Relaxed surfaces of B5Nb3Mo2In2 (Cmcm)

Miller indices refer to the conventional cell with roughly a = 3.2 Å, b = 64.7 Å, c = 3.1 Å. A slab's termination, or an adsorbate's site, needn't be the most stable one. Unless it was free, the lattice is the bulk crystal's, which may come from another functional.

A (131) slab (50 B, 20 In, 20 Mo and 30 Nb atoms), relaxed in r2SCAN+rVV10:
120
Lattice="4.4791 0 0 1.0069 31.9567 0 0 0 26.0114" pbc="T T F"
B 2.943 4.403 7.51
In 4.092 19.828 7.524
Nb 0.695 5.085 7.585
B 0.698 7.446 7.907
In 4.097 16.929 7.881
Mo 2.914 6.787 7.959
B 4.091 0.138 8.078
Nb 1.829 0.808 8.135
Nb 1.779 21.751 8.052
B 4.067 22.561 8.19
B 1.878 3.202 8.264
Mo 4.111 2.566 8.469
B 1.779 27.736 8.717
B 4.015 30.858 8.798
Mo 4.025 28.345 8.91
Nb 1.782 30.125 8.932
B 4.108 8.344 8.99
Nb 1.828 9.148 9.136
B 2.953 23.383 9.181
In 4.195 11.269 9.262
In 4.101 14.211 9.277
B 5.211 26.444 9.313
Mo 5.199 23.97 9.47
Nb 2.955 25.796 9.543
B 0.764 4.124 9.696
Nb 3 4.857 9.808
In 1.861 16.308 9.793
In 1.886 19.311 9.821
Mo 0.746 6.569 10.04
B 3.001 7.335 10.118
Nb 4.106 21.345 10.225
B 2.914 31.754 10.241
B 1.873 22.162 10.3
Nb 4.143 0.528 10.373
Mo 1.909 2.273 10.585
B 4.159 2.979 10.696
B 4.092 27.384 10.895
Mo 1.842 28.093 11.009
Nb 4.079 29.858 11.124
B 1.842 30.604 11.233
B 1.919 8.183 11.292
Nb 4.18 8.983 11.337
In 1.96 11.024 11.517
B 0.797 22.973 11.507
Mo 3.019 23.724 11.581
In 1.912 13.914 11.662
Nb 5.257 25.503 11.761
B 3.024 26.252 11.829
B 3.066 3.852 11.941
Nb 0.823 4.602 12.028
In 4.139 16.125 11.991
Mo 3.055 6.36 12.226
In 4.17 19.016 12.19
B 0.828 7.113 12.309
Nb 1.925 21.056 12.417
B 4.175 21.92 12.513
B 5.238 31.471 12.515
Nb 1.986 0.258 12.613
Mo 4.25 2.006 12.827
B 1.993 2.715 12.901
B 1.931 27.125 13.11
Mo 4.153 27.835 13.184
Nb 1.937 29.582 13.399
B 4.227 7.92 13.499
B 4.172 30.326 13.496
Nb 1.998 8.784 13.595
B 3.095 22.727 13.702
In 4.233 10.824 13.821
Mo 0.869 23.48 13.785
In 4.264 13.715 14.021
Nb 3.101 25.238 13.984
B 0.858 25.988 14.07
B 0.9 3.588 14.182
Nb 3.145 4.337 14.251
In 2.011 15.926 14.35
Mo 0.905 6.116 14.43
B 3.127 6.868 14.504
In 1.963 18.816 14.494
Nb 4.222 20.857 14.675
B 2.004 21.658 14.719
B 3.089 31.193 14.779
Nb 5.331 31.939 14.887
Mo 2.082 1.747 15.003
B 4.311 2.456 15.116
B 4.243 26.861 15.316
Mo 2.015 27.567 15.427
Nb 4.26 29.312 15.638
B 2.05 7.679 15.712
Nb 4.297 8.496 15.787
B 2.017 30.043 15.771
B 0.923 22.505 15.894
Mo 3.177 23.271 15.972
In 2.038 10.529 16.19
In 2.063 13.532 16.218
Nb 0.924 24.984 16.203
B 3.16 25.716 16.315
Nb 0.968 4.044 16.468
Mo 3.203 5.871 16.542
B 3.192 3.396 16.699
In 4.302 15.629 16.735
In 4.207 18.572 16.749
B 0.971 6.457 16.83
Nb 2.096 20.692 16.876
B 4.295 21.497 17.022
Mo 4.377 1.496 17.101
Nb 3.149 31.672 17.08
B 5.395 30.939 17.214
B 2.144 2.104 17.295
Mo 4.291 27.274 17.542
B 2.046 26.638 17.748
B 4.336 7.279 17.822
Nb 2.095 29.032 17.876
B 4.312 29.702 17.933
Nb 2.144 8.09 17.96
In 4.306 12.911 18.131
B 3.226 22.394 18.104
Mo 1.01 23.053 18.052
Nb 3.228 24.755 18.427
In 4.311 10.012 18.488
B 0.981 25.437 18.501

A (021) slab (40 B, 16 In, 16 Mo and 24 Nb atoms), relaxed in r2SCAN+rVV10:
96
Lattice="3.22 0 0 1.61 31.932 0 0 0 27.5554" pbc="T T F"
Nb 3.22 22.108 7.437
B 1.61 23.733 7.688
Nb 1.61 26.214 7.826
B 3.22 27.865 8.068
Nb 3.22 30.362 8.22
In 1.61 19.79 8.299
B 3.22 0.056 8.415
In 1.611 16.875 8.535
Mo 3.22 2.722 8.776
B 1.61 4.274 8.871
B 1.61 22.585 9.033
Mo 3.22 24.276 9.197
Mo 1.61 6.989 9.281
B 3.22 8.435 9.357
In 3.221 14.445 9.442
B 3.22 26.703 9.424
Mo 1.61 28.436 9.589
In 3.22 11.517 9.721
B 1.61 30.884 9.822
Nb 1.61 0.745 9.941
B 1.61 3.195 10.295
Nb 3.22 4.98 10.424
Nb 3.22 21.526 10.366
B 1.61 23.295 10.662
B 3.22 7.452 10.828
Nb 1.61 9.274 10.875
Nb 1.61 25.818 10.909
B 3.22 27.55 11.092
Nb 3.22 30.026 11.322
B 1.61 31.767 11.473
In 1.61 16.384 11.621
In 1.61 19.303 11.587
Mo 3.22 2.36 11.779
B 1.61 4.064 11.918
B 1.61 22.156 12.054
Mo 1.61 6.594 12.25
Mo 3.22 23.851 12.245
B 3.22 8.297 12.41
B 3.22 26.38 12.535
In 3.22 14.014 12.736
Mo 1.61 28.095 12.692
In 3.22 11.117 12.784
B 1.61 30.603 12.952
Nb 1.61 0.423 13.114
B 1.61 2.902 13.372
Nb 3.22 21.167 13.503
Nb 3.22 4.665 13.565
B 1.61 22.927 13.698
B 3.22 7.183 13.858
Nb 1.61 25.445 13.99
Nb 1.61 8.943 14.052
B 3.22 27.208 14.184
Nb 3.22 29.688 14.442
B 1.61 31.439 14.603
In 1.61 16.097 14.819
In 1.61 18.993 14.772
Mo 3.22 2.016 14.863
B 1.61 3.73 15.02
B 1.61 21.813 15.146
Mo 1.61 6.26 15.311
Mo 3.22 23.517 15.305
B 3.22 7.955 15.502
B 3.22 26.047 15.637
Mo 1.61 27.751 15.777
In 3.22 13.726 15.935
In 3.22 10.807 15.969
B 1.61 30.275 16.082
Nb 1.61 0.084 16.233
B 1.61 2.56 16.463
Nb 3.22 4.293 16.646
Nb 3.22 20.837 16.68
B 1.61 22.658 16.728
B 3.22 6.815 16.893
Nb 1.61 25.13 17.132
Nb 1.61 8.584 17.19
B 3.22 26.915 17.261
Nb 3.22 29.366 17.615
B 1.61 31.158 17.733
In 1.61 18.593 17.834
Mo 3.22 1.675 17.966
B 1.61 3.408 18.132
In 1.609 15.665 18.114
B 1.61 21.676 18.198
Mo 3.22 23.122 18.274
Mo 1.61 5.835 18.359
B 3.22 7.525 18.522
B 3.22 25.836 18.685
Mo 1.61 27.388 18.78
In 3.219 13.235 19.021
B 1.61 30.054 19.14
In 3.22 10.32 19.257
Nb 3.22 31.68 19.335
B 1.61 2.246 19.487
Nb 3.22 3.896 19.729
B 3.22 6.378 19.867
Nb 1.61 8.003 20.118

A (111) slab (50 B, 20 In, 20 Mo and 30 Nb atoms), relaxed in r2SCAN+rVV10:
120
Lattice="4.4791 0 0 -1.1574 31.7995 0 0 0 25.4171" pbc="T T F"
B 0.627 23.817 7.502
Nb 0.622 26.208 7.531
Mo 2.838 24.463 7.649
B 2.871 26.898 7.552
B 1.773 0.467 7.695
Nb 4.001 1.179 7.708
B 4.015 3.55 7.815
In 1.802 14.712 7.916
Mo 1.79 2.911 7.953
In 1.878 11.697 8.006
In -0.437 16.796 7.985
B 1.831 8.752 8.083
Nb 4.017 9.597 8.097
In -0.368 19.764 8.359
B -0.445 22.772 8.437
Nb 1.748 21.947 8.47
B 1.81 27.995 8.454
B -0.466 31.107 8.538
B 2.978 4.733 8.625
Nb 1.769 30.405 8.713
Mo -0.444 28.566 8.762
B 0.709 7.786 8.932
Nb 0.723 5.33 8.959
Mo 2.958 7.158 9.139
B 2.925 23.603 9.699
Mo 0.673 24.374 9.736
Nb 2.923 26.104 9.759
B 0.693 26.857 9.757
B 4.073 0.323 9.883
Nb 1.829 1.084 9.939
Mo 4.08 2.838 10.04
B 1.844 3.555 10.068
B 4.112 8.811 10.236
Nb 1.868 9.638 10.282
In -0.344 11.694 10.251
In -0.387 14.605 10.352
In 1.853 16.798 10.385
In 1.885 19.711 10.56
Nb -0.375 21.789 10.666
B 1.843 22.593 10.735
B -0.387 27.838 10.898
Mo 1.841 28.543 10.926
Nb -0.404 30.33 10.944
B 1.845 31.075 10.97
B 0.779 4.541 11.152
Nb 3.014 5.285 11.189
Mo 0.781 7.077 11.271
B 3.035 7.828 11.308
B 0.752 23.507 11.9
Mo 2.98 24.262 11.925
Nb 0.753 26.032 11.99
B 3.002 26.79 12.014
B 1.92 0.246 12.17
Nb 4.154 1.005 12.191
Mo 1.91 2.765 12.25
B 4.162 3.477 12.285
B 1.937 8.717 12.459
Nb -0.315 9.581 12.498
In 1.932 11.642 12.572
In 1.922 14.527 12.681
In -0.313 16.721 12.736
In -0.323 19.607 12.845
Nb 1.923 21.667 12.919
B -0.328 22.531 12.958
B 1.926 27.771 13.132
Mo -0.301 28.483 13.167
Nb 1.934 30.243 13.226
B -0.311 31.002 13.247
B 3.086 4.458 13.403
Nb 0.855 5.216 13.427
Mo 3.108 6.986 13.492
B 0.857 7.741 13.517
B 3.053 23.42 14.109
Mo 0.827 24.171 14.146
Nb 3.074 25.964 14.228
B 0.83 26.707 14.266
B 4.243 0.173 14.448
Nb 2.013 0.918 14.473
Mo 4.247 2.705 14.491
B 1.996 3.41 14.519
B -0.235 8.655 14.682
Nb 1.984 9.459 14.752
In -0.276 11.537 14.857
In -0.244 14.45 15.032
In 1.996 16.643 15.065
Nb -0.259 21.61 15.135
In 1.953 19.555 15.166
B 1.976 22.437 15.181
B -0.235 27.693 15.349
Mo 2.008 28.41 15.377
Nb -0.22 30.164 15.478
B 2.015 30.925 15.534
B 0.916 4.391 15.66
Nb 3.165 5.144 15.658
Mo 0.936 6.875 15.681
B 3.163 7.645 15.718
Mo 3.13 24.09 16.279
B 0.9 23.462 16.485
Nb 0.885 25.918 16.458
Nb 4.319 0.843 16.704
Mo 2.053 2.682 16.655
B 3.11 26.515 16.793
B 2.075 0.141 16.879
Nb -0.139 9.301 16.947
B 4.278 3.253 16.963
B 2.053 8.476 16.98
In 1.977 11.484 17.058
Nb 2.071 21.651 17.32
B -0.222 22.496 17.334
In 2.046 14.452 17.432
In -0.27 19.551 17.412
In -0.193 16.536 17.501
Mo -0.181 28.337 17.464
B 2.073 27.698 17.602
Nb 2.087 30.069 17.709
B -0.164 30.781 17.723
Mo 3.25 6.785 17.768
B 3.217 4.35 17.865
Nb 0.987 5.04 17.887
B 0.982 7.431 17.915

A (150) slab (40 B, 16 In, 16 Mo and 24 Nb atoms), relaxed in r2SCAN+rVV10 with the first 45 atoms held:
96
Lattice="3.1136 0 0 0 32.7835 0 0 0 29.111" pbc="T T F"
Nb 0.778 8.576 11.882
Nb 2.335 1.527 12.007
B 2.335 27.292 12.124
Nb 0.778 13.151 12.385
B 0.778 26.374 12.357
Mo 2.335 6.15 12.497
B 2.335 31.865 12.627
In 2.335 18.293 12.743
B 0.778 30.886 12.875
Mo 2.335 10.698 13.006
B 2.335 3.638 13.133
In 0.778 23.586 13.063
B 0.778 2.688 13.374
In 2.335 15.523 13.445
Mo 0.778 28.411 13.502
B 2.335 8.223 13.633
In 0.778 20.816 13.765
B 0.778 7.244 13.881
Mo 0.778 0.175 14.01
Nb 2.335 25.958 14.123
B 2.335 12.735 14.151
B 0.778 11.817 14.383
Nb 0.778 4.798 14.5
Nb 2.335 30.533 14.625
Nb 0.778 9.367 15.004
Nb 2.335 2.318 15.129
B 2.335 28.082 15.246
Nb 0.778 13.941 15.506
B 0.778 27.164 15.478
Mo 2.335 6.941 15.618
B 2.335 32.655 15.748
In 2.335 19.084 15.864
B 0.778 31.677 15.996
Mo 2.335 11.488 16.127
In 0.778 24.377 16.184
B 2.335 4.428 16.255
B 0.778 3.478 16.495
In 2.335 16.313 16.566
Mo 0.778 29.202 16.623
B 2.335 9.013 16.754
In 0.778 21.606 16.886
B 0.778 8.035 17.002
Mo 0.778 0.966 17.132
Nb 2.335 26.749 17.244
B 2.335 13.526 17.272
B 2.335 6.389 7.576
B 0.778 5.627 7.761
B 2.335 11.005 8.081
Nb 0.778 3.215 8.306
B 0.778 10.271 8.272
Nb 0.778 7.742 8.668
Nb 2.335 0.719 8.928
Nb 0.778 12.291 9.205
Mo 2.335 5.281 9.466
B 2.335 31.112 9.573
In 2.335 17.509 9.686
B 0.778 30.308 9.735
B 2.335 2.826 9.975
Mo 2.335 9.877 9.984
In 0.778 22.911 10.072
B 0.778 1.861 10.218
In 2.335 14.65 10.204
B 2.335 7.432 10.459
In 0.778 20.025 10.459
Mo 0.778 27.638 10.559
B 0.778 6.468 10.741
Mo 0.778 32.221 10.928
B 2.335 11.945 11.033
Nb 2.335 25.263 10.994
B 0.778 11.039 11.259
Nb 0.778 3.981 11.391
Nb 2.335 29.72 11.424
B 0.778 12.566 17.475
Nb 0.778 5.636 17.683
Nb 2.335 31.339 17.716
Nb 0.778 10.162 18.143
Nb 2.335 3.106 18.327
B 2.335 28.861 18.358
Mo 2.335 7.72 18.568
Nb 0.778 14.617 18.619
B 0.778 27.962 18.597
B 2.335 0.667 18.855
Mo 2.335 12.268 19.053
B 0.778 32.457 19.107
In 2.335 19.866 19.169
B 2.335 5.147 19.38
In 0.778 25.284 19.448
B 0.778 4.332 19.583
In 2.335 16.962 19.556
Mo 0.778 30.054 19.627
In 0.778 22.402 19.929
Mo 0.778 1.663 20.1
Nb 2.335 27.661 20.437
Nb 2.335 32.157 20.781
B 2.335 29.708 21.355
B 0.778 28.971 21.546

A (111) slab (50 B, 20 In, 20 Mo and 30 Nb atoms), relaxed in r2SCAN+rVV10:
120
Lattice="4.4791 0 0 -1.1574 31.7995 0 0 0 25.8874" pbc="T T F"
In -0.383 20.108 7.197
Nb 1.785 22.057 7.587
In -0.377 17.241 7.73
B -0.411 22.871 7.669
B 1.774 28.044 7.778
Nb 1.761 30.412 7.846
B -0.469 31.119 7.886
Mo -0.45 28.669 7.964
B 2.944 4.671 8.139
Nb 0.696 5.359 8.168
B 0.698 7.74 8.319
Mo 2.914 7.088 8.419
B 0.738 26.805 8.499
B 2.953 23.761 8.602
B 4.088 0.414 8.814
Mo 0.72 24.366 8.844
Nb 2.962 26.192 8.79
Nb 1.844 1.096 9.041
B 1.884 3.513 8.961
Mo 4.109 2.922 9.225
B 4.109 8.715 9.334
In -0.372 14.612 9.277
Nb 1.825 9.532 9.415
In -0.286 11.664 9.4
In 1.887 19.753 9.526
In 1.867 16.756 9.674
Nb -0.372 21.804 9.785
B 1.875 22.624 9.801
B -0.396 27.873 10.03
Mo 1.84 28.587 10.053
Nb -0.411 30.339 10.08
B 1.833 31.098 10.081
B 0.768 4.551 10.342
Nb 2.999 5.299 10.4
Mo 0.747 7.023 10.508
B 2.999 7.795 10.529
B 0.797 23.521 10.95
Mo 3.021 24.274 10.972
Nb 0.774 26.065 11.021
B 3.018 26.808 11.037
B 1.921 0.263 11.242
Nb 4.15 1.005 11.272
Mo 1.916 2.784 11.385
B 4.168 3.488 11.409
B 1.919 8.726 11.638
Nb -0.3 9.525 11.627
In 1.959 11.574 11.662
In 1.915 14.475 11.674
In -0.336 16.725 11.863
In -0.308 19.628 11.914
Nb 1.928 21.68 11.993
B -0.303 22.546 12.028
B 1.923 27.782 12.246
Mo -0.33 28.493 12.264
Nb 1.914 30.249 12.332
B -0.32 31.003 12.368
B 3.078 4.449 12.598
Nb 0.829 5.205 12.631
Mo 3.054 6.973 12.699
B 0.828 7.731 12.73
B 3.096 23.438 13.157
Mo 0.87 24.196 13.188
Nb 3.095 25.964 13.257
B 0.846 26.721 13.289
B 4.244 0.166 13.52
Nb 2.01 0.92 13.555
Mo 4.254 2.676 13.623
B 2.001 3.388 13.642
B -0.253 8.624 13.859
Nb 1.996 9.489 13.894
In -0.247 11.541 13.974
In -0.22 14.445 14.025
In 2.009 16.694 14.214
In 1.965 19.596 14.225
B 2.005 22.443 14.249
Nb -0.255 21.644 14.26
B -0.244 27.681 14.478
Mo 2.008 28.385 14.502
Nb -0.226 30.165 14.616
B 2.003 30.907 14.645
B 0.905 4.362 14.85
Nb 3.15 5.104 14.867
Mo 0.903 6.895 14.915
B 3.127 7.648 14.937
B 0.925 23.374 15.358
Mo 3.177 24.146 15.379
Nb 0.925 25.87 15.487
B 3.155 26.618 15.545
B 2.09 0.071 15.807
Nb 4.335 0.83 15.807
Mo 2.084 2.582 15.834
B 4.32 3.296 15.857
B 2.049 8.545 16.086
Nb -0.183 9.365 16.102
In 2.056 14.414 16.213
In 2.037 11.416 16.361
In -0.269 19.506 16.488
Nb 2.098 21.637 16.473
In -0.184 16.557 16.61
B -0.186 22.454 16.553
Mo -0.186 28.247 16.663
Nb 2.08 30.074 16.847
B 2.039 27.657 16.926
Mo 3.204 6.803 17.043
Nb 0.962 4.977 17.097
B -0.165 30.755 17.073
B 0.971 7.408 17.286
B 3.186 4.364 17.389
Mo 1.01 24.081 17.468
B 3.226 23.43 17.568
Nb 3.228 25.811 17.719
B 0.979 26.498 17.748
Mo 4.374 2.501 17.923
B 4.392 0.05 18.002
Nb 2.163 0.757 18.041
B 2.149 3.125 18.11
B -0.144 8.299 18.218
In -0.179 13.929 18.157
Nb 2.139 9.112 18.301
In -0.173 11.062 18.691

A (041) slab (40 B, 16 In, 16 Mo and 24 Nb atoms), relaxed in r2SCAN+rVV10 with the first 44 atoms held:
96
Lattice="3.22 0 0 1.61 32.3841 0 0 0 28.9581" pbc="T T F"
Nb 3.22 18.931 11.812
Mo 1.61 4.084 12.076
B 1.61 28.461 12.093
B 1.61 20.681 12.155
B 3.22 5.747 12.402
In 1.61 13.826 12.398
Nb 3.22 30.197 12.433
Nb 1.61 23.162 12.641
B 1.61 0.289 12.919
In 1.61 16.631 12.948
In 3.22 8.569 12.955
B 3.22 24.911 12.984
Nb 3.22 2.038 13.261
In 3.22 11.374 13.504
B 1.61 19.453 13.501
Nb 3.22 27.387 13.469
B 3.22 4.518 13.747
Mo 3.22 21.115 13.827
B 1.61 29.123 13.809
Nb 1.61 6.269 14.09
B 3.22 23.621 14.318
Mo 1.61 31.666 14.308
B 1.61 0.98 14.64
Mo 1.61 25.319 14.65
Nb 3.22 18.332 14.868
Mo 1.61 3.486 15.131
B 1.61 27.862 15.149
B 1.61 20.083 15.211
B 3.22 5.148 15.457
In 1.61 13.227 15.454
Nb 3.22 29.598 15.489
Nb 1.61 22.563 15.697
In 3.22 7.97 16.01
In 1.61 16.032 16.003
B 3.22 24.312 16.039
B 3.22 32.075 15.974
Nb 3.22 1.439 16.317
Nb 3.22 26.788 16.525
In 3.22 10.775 16.56
B 1.61 18.854 16.556
B 3.22 3.92 16.803
Mo 3.22 20.516 16.882
B 1.61 28.525 16.865
Nb 1.61 5.67 17.146
B 1.61 20.867 7.529
Mo 3.22 22.291 7.857
B 3.22 24.982 8.289
Nb 3.22 19.663 8.722
Mo 1.61 26.487 8.659
B 1.61 29.168 9.1
B 1.61 21.383 9.204
In 1.61 14.446 9.366
Nb 3.22 30.779 9.393
Nb 1.61 23.837 9.555
In 1.61 17.344 9.68
B 1.61 0.906 9.964
In 3.22 9.044 9.951
B 3.22 25.584 9.97
Nb 3.22 2.559 10.219
In 3.22 11.97 10.167
Nb 3.22 28.041 10.35
B 1.61 20.067 10.456
B 3.22 5.056 10.794
Mo 3.22 21.74 10.811
B 1.61 29.8 10.765
Nb 1.61 6.733 11.018
Mo 1.61 32.266 11.233
B 3.22 24.258 11.26
B 1.61 1.614 11.596
Mo 1.61 25.93 11.63
Mo 1.61 31.055 17.328
B 3.22 22.987 17.362
B 1.61 0.343 17.698
Mo 1.61 24.72 17.725
Nb 3.22 17.868 17.941
Mo 1.61 2.861 18.147
B 1.61 19.545 18.164
B 1.61 27.186 18.193
B 3.22 4.534 18.502
Nb 3.22 28.944 18.608
Nb 1.61 22.042 18.739
In 1.61 12.631 18.791
In 1.61 15.557 19.007
B 3.22 23.695 18.994
B 3.22 31.401 18.988
In 3.22 7.257 19.278
Nb 3.22 0.764 19.403
In 3.22 10.155 19.593
Nb 3.22 26.206 19.565
B 3.22 3.218 19.754
B 1.61 27.817 19.858
Nb 1.61 4.938 20.236
Mo 1.61 30.498 20.299
B 3.22 32.003 20.669
Mo 1.61 2.309 21.101
B 3.22 3.734 21.429
